Relaxed structures from a DFT study of Al(CH2CHCH2) adsorbed on Al/Co-terminated CoAl(110)

They can include metastable forms and reference structures, such as a clean host or a free molecule. Learned potentials proposed many of the starting structures, and made any amorphous part.

A slab (Al33C3Co32H5), relaxed in rev-vdW-DF2 with the first 32 atoms held:
73
Lattice="9.8332 0 0 -3.2777 9.2708 0 0 0 22.5" pbc="T T F"
Al 0 0 6
Co 2.458 0 6
Al 4.917 0 6
Co 7.375 0 6
Co -0.819 2.318 6
Al 1.639 2.318 6
Co 4.097 2.318 6
Al 6.555 2.318 6
Al -1.639 4.635 6
Co 0.819 4.635 6
Al 3.278 4.635 6
Co 5.736 4.635 6
Co -2.458 6.953 6
Al 0 6.953 6
Co 2.458 6.953 6
Al 4.917 6.953 6
Co 0.819 1.159 8.007
Al 3.278 1.159 8.007
Co 5.736 1.159 8.007
Al 8.194 1.159 8.007
Al 0 3.477 8.007
Co 2.458 3.477 8.007
Al 4.917 3.477 8.007
Co 7.375 3.477 8.007
Co -0.819 5.794 8.007
Al 1.639 5.794 8.007
Co 4.097 5.794 8.007
Al 6.555 5.794 8.007
Al -1.639 8.112 8.007
Co 0.819 8.112 8.007
Al 3.278 8.112 8.007
Co 5.736 8.112 8.007
Al 0.005 0.008 10.009
Co 2.449 0.009 9.996
Al 4.91 0.007 9.998
Co -0.806 2.313 9.999
Al 1.646 2.325 10.044
Co 4.088 2.335 10.001
Al 6.571 2.303 10.009
Al -1.632 4.63 10.001
Co 0.839 4.624 9.998
Al 3.282 4.645 10.035
Co 5.719 4.638 10.009
Co 2.466 6.947 10.004
Al -0.018 6.961 10.008
Co 7.354 6.96 10.002
Co 4.112 9.252 10
Al 4.903 6.931 10.056
Co 5.717 1.146 11.92
Co 7.414 3.468 11.929
Co -0.831 5.777 11.923
Co 0.801 8.145 11.926
Co 0.809 1.141 11.952
Al 1.549 5.864 12.029
Co 5.739 8.118 11.979
Al 3.277 1.167 12.102
Al 8.167 1.151 12.142
Al 5.011 3.423 12.055
Al 0.011 3.481 12.126
Co 2.493 3.561 12.053
Al 6.595 5.757 12.064
Al -1.639 8.084 12.142
Al 3.236 8.14 12.066
Co 4.051 5.714 12.244
C 3.599 4.291 13.712
H 2.582 3.687 13.754
Al 5.202 7.296 13.956
H 4.368 3.671 14.22
C 3.459 5.6 14.316
H 2.435 5.98 14.427
C 4.414 6.142 15.344
H 5.152 5.396 15.677
H 3.918 6.607 16.204

A slab (Al33C3Co32H5), relaxed in rev-vdW-DF2 with the first 32 atoms held:
73
Lattice="9.8332 0 0 -3.2777 9.2708 0 0 0 22.5" pbc="T T F"
Al 0 0 6
Co 2.458 0 6
Al 4.917 0 6
Co 7.375 0 6
Co -0.819 2.318 6
Al 1.639 2.318 6
Co 4.097 2.318 6
Al 6.555 2.318 6
Al -1.639 4.635 6
Co 0.819 4.635 6
Al 3.278 4.635 6
Co 5.736 4.635 6
Co -2.458 6.953 6
Al 0 6.953 6
Co 2.458 6.953 6
Al 4.917 6.953 6
Co 0.819 1.159 8.007
Al 3.278 1.159 8.007
Co 5.736 1.159 8.007
Al 8.194 1.159 8.007
Al 0 3.477 8.007
Co 2.458 3.477 8.007
Al 4.917 3.477 8.007
Co 7.375 3.477 8.007
Co -0.819 5.794 8.007
Al 1.639 5.794 8.007
Co 4.097 5.794 8.007
Al 6.555 5.794 8.007
Al -1.639 8.112 8.007
Co 0.819 8.112 8.007
Al 3.278 8.112 8.007
Co 5.736 8.112 8.007
Co 2.461 0.007 10.009
Al 4.913 0 10.018
Al 9.827 0.004 10.013
Co -0.81 2.32 9.994
Co 4.085 2.315 10.014
Al 6.569 2.304 10.02
Co 0.821 4.63 9.991
Al 3.289 4.625 10.005
Co 5.735 4.641 10.005
Al 8.189 4.627 9.999
Al 4.919 6.947 10.045
Co 7.375 6.948 10.002
Al -0.013 6.97 10.014
Co 2.466 6.958 9.988
Co 4.094 9.262 9.993
Al 1.645 2.325 10.056
Co 5.734 1.11 11.949
Co 7.423 3.486 11.94
Al 1.652 5.817 11.937
Co 5.735 8.135 11.949
Co 0.795 1.151 11.955
Al 5.028 3.393 12.047
Co 4.116 5.68 12.027
Co -0.817 5.773 11.952
Co 0.813 8.098 12.006
Al 8.183 1.164 12.14
Al 0.025 3.482 12.12
Co 2.535 3.541 12.072
Al 6.575 5.804 12.143
Al -1.671 8.131 12.1
Al 3.279 8.085 12.112
Al 3.265 1.148 12.159
C 2.907 5.001 13.643
H 4.058 5.248 13.691
H 2.722 3.853 13.801
Al 0.057 6.78 13.835
C 2.296 5.795 14.653
H 2.862 6.702 14.902
H 0.538 4.681 15.267
C 1.032 5.659 15.315
H 0.969 6.139 16.298

A slab (Al33C3Co32H5), relaxed in rev-vdW-DF2 with the first 32 atoms held:
73
Lattice="9.8332 0 0 -3.2777 9.2708 0 0 0 22.5" pbc="T T F"
Al 0 0 6
Co 2.458 0 6
Al 4.917 0 6
Co 7.375 0 6
Co -0.819 2.318 6
Al 1.639 2.318 6
Co 4.097 2.318 6
Al 6.555 2.318 6
Al -1.639 4.635 6
Co 0.819 4.635 6
Al 3.278 4.635 6
Co 5.736 4.635 6
Co -2.458 6.953 6
Al 0 6.953 6
Co 2.458 6.953 6
Al 4.917 6.953 6
Co 0.819 1.159 8.007
Al 3.278 1.159 8.007
Co 5.736 1.159 8.007
Al 8.194 1.159 8.007
Al 0 3.477 8.007
Co 2.458 3.477 8.007
Al 4.917 3.477 8.007
Co 7.375 3.477 8.007
Co -0.819 5.794 8.007
Al 1.639 5.794 8.007
Co 4.097 5.794 8.007
Al 6.555 5.794 8.007
Al -1.639 8.112 8.007
Co 0.819 8.112 8.007
Al 3.278 8.112 8.007
Co 5.736 8.112 8.007
Al 0.001 0 10.026
Co 2.457 0.002 10
Al 4.917 0.002 10.007
Co -0.814 2.317 9.998
Al 1.64 2.318 10.028
Co 4.089 2.319 10
Al 6.546 2.325 10.017
Co 0.822 4.628 9.998
Al 3.277 4.636 10.024
Co 5.732 4.643 10
Al 8.193 4.634 10.007
Al 0.008 6.947 10.017
Co 2.464 6.954 9.999
Al 4.915 6.951 10.026
Co 7.372 6.954 10
Co 4.099 9.267 9.997
Co 5.7 1.155 11.934
Co 7.368 3.512 11.934
Co -0.819 5.756 11.929
Co 0.854 8.125 11.929
Co 0.803 1.137 11.991
Co 2.456 3.479 11.954
Co 4.095 5.798 11.954
Co 5.747 8.134 11.986
Al 8.133 1.201 12.061
Al 4.918 3.477 12.142
Al 1.634 5.798 12.129
Al -1.585 8.072 12.083
Al 3.249 1.155 12.162
Al -0.001 3.448 12.167
Al 6.55 5.824 12.165
Al 3.303 8.124 12.168
Al 9.814 0.011 13.892
H -0.349 6.79 15.282
C -0.851 7.747 15.425
H -0.231 8.645 15.356
C -2.168 7.812 15.719
H 7.105 6.87 15.768
C -2.969 9.051 15.843
H 0.889 0.646 16.193
H 5.95 8.934 16.436

A slab (Al33C3Co32H5), relaxed in rev-vdW-DF2 with the first 32 atoms held:
73
Lattice="9.8332 0 0 -3.2777 9.2708 0 0 0 22.5" pbc="T T F"
Al 0 0 6
Co 2.458 0 6
Al 4.917 0 6
Co 7.375 0 6
Co -0.819 2.318 6
Al 1.639 2.318 6
Co 4.097 2.318 6
Al 6.555 2.318 6
Al -1.639 4.635 6
Co 0.819 4.635 6
Al 3.278 4.635 6
Co 5.736 4.635 6
Co -2.458 6.953 6
Al 0 6.953 6
Co 2.458 6.953 6
Al 4.917 6.953 6
Co 0.819 1.159 8.007
Al 3.278 1.159 8.007
Co 5.736 1.159 8.007
Al 8.194 1.159 8.007
Al 0 3.477 8.007
Co 2.458 3.477 8.007
Al 4.917 3.477 8.007
Co 7.375 3.477 8.007
Co -0.819 5.794 8.007
Al 1.639 5.794 8.007
Co 4.097 5.794 8.007
Al 6.555 5.794 8.007
Al -1.639 8.112 8.007
Co 0.819 8.112 8.007
Al 3.278 8.112 8.007
Co 5.736 8.112 8.007
Co 2.468 0.011 9.978
Al 4.919 0 10.03
Al 9.817 0.006 10.037
Co -0.82 2.323 9.995
Al 1.643 2.329 10.006
Co 4.103 2.31 9.995
Al 6.554 2.318 10.025
Co 0.809 4.642 9.999
Al 3.279 4.626 10.012
Co 5.735 4.636 9.992
Al 8.189 4.623 10.007
Co 7.366 6.949 9.991
Al 0.008 6.955 10.017
Co 2.453 6.955 10.003
Co 4.108 9.257 10.023
Al 4.918 6.957 10.052
Co 0.834 1.225 11.925
Co 2.462 3.457 11.941
Co 4.087 5.761 11.934
Al -1.686 8.165 11.939
Co 5.74 1.153 11.953
Co 7.375 3.49 11.951
Co -0.836 5.802 11.952
Co 0.78 8.1 12.013
Al 8.195 1.198 12.101
Al 4.914 3.464 12.142
Al 1.658 5.758 12.107
Al 6.571 5.792 12.103
Al 3.229 8.091 12.122
Co 5.704 8.12 12.104
Al 3.289 1.152 12.165
Al 0.003 3.511 12.168
Al -0.213 6.999 13.84
H 5.407 8.401 14.009
C 6.232 7.681 14.252
H 1.006 0.018 14.644
H 5.909 6.687 14.578
C -2.446 8.216 14.805
C -1.399 7.472 15.473
H -1.714 6.505 15.89
H -0.801 8.061 16.18

A slab (Al33C3Co32H5), relaxed in rev-vdW-DF2 with the first 32 atoms held:
73
Lattice="9.8332 0 0 -3.2777 9.2708 0 0 0 22.5" pbc="T T F"
Al 0 0 6
Co 2.458 0 6
Al 4.917 0 6
Co 7.375 0 6
Co -0.819 2.318 6
Al 1.639 2.318 6
Co 4.097 2.318 6
Al 6.555 2.318 6
Al -1.639 4.635 6
Co 0.819 4.635 6
Al 3.278 4.635 6
Co 5.736 4.635 6
Co -2.458 6.953 6
Al 0 6.953 6
Co 2.458 6.953 6
Al 4.917 6.953 6
Co 0.819 1.159 8.007
Al 3.278 1.159 8.007
Co 5.736 1.159 8.007
Al 8.194 1.159 8.007
Al 0 3.477 8.007
Co 2.458 3.477 8.007
Al 4.917 3.477 8.007
Co 7.375 3.477 8.007
Co -0.819 5.794 8.007
Al 1.639 5.794 8.007
Co 4.097 5.794 8.007
Al 6.555 5.794 8.007
Al -1.639 8.112 8.007
Co 0.819 8.112 8.007
Al 3.278 8.112 8.007
Co 5.736 8.112 8.007
Al 4.927 0 10.018
Co 7.372 0.006 10.009
Co -0.813 2.304 10.018
Al 1.626 2.323 10.023
Co 4.099 2.322 9.992
Al 6.554 2.317 10.027
Co 0.82 4.641 9.992
Al 3.282 4.646 10.014
Co 5.739 4.628 9.994
Al 8.188 4.638 10.021
Al -0.002 6.944 10.004
Al 4.921 6.947 10.013
Co -2.459 6.955 9.989
Co 2.453 6.956 9.996
Co -0.825 9.269 9.994
Al 0.003 0.007 10.053
Co 2.447 3.528 11.925
Co 7.361 3.472 11.95
Co -0.817 5.818 11.944
Co 4.111 5.785 11.944
Co 5.737 8.083 11.946
Co 5.7 1.15 12.013
Al 3.232 1.179 11.984
Co 0.813 8.114 11.951
Al 8.161 1.144 12.143
Co 0.812 1.237 12.086
Al -0.04 3.537 12.073
Al 4.915 3.471 12.148
Al 6.559 5.784 12.144
Al -1.632 8.109 12.078
Al 3.307 8.077 12.095
Al 1.648 5.828 12.166
Al 4.787 0.012 13.848
H 0.687 1.357 13.885
C 1.812 1.507 14.038
H 2.102 2.543 14.26
C 2.412 0.505 14.807
H -1.348 8.789 14.785
C 3.674 0.583 15.502
H 4.024 1.595 15.749
H 0.522 9.142 16.326
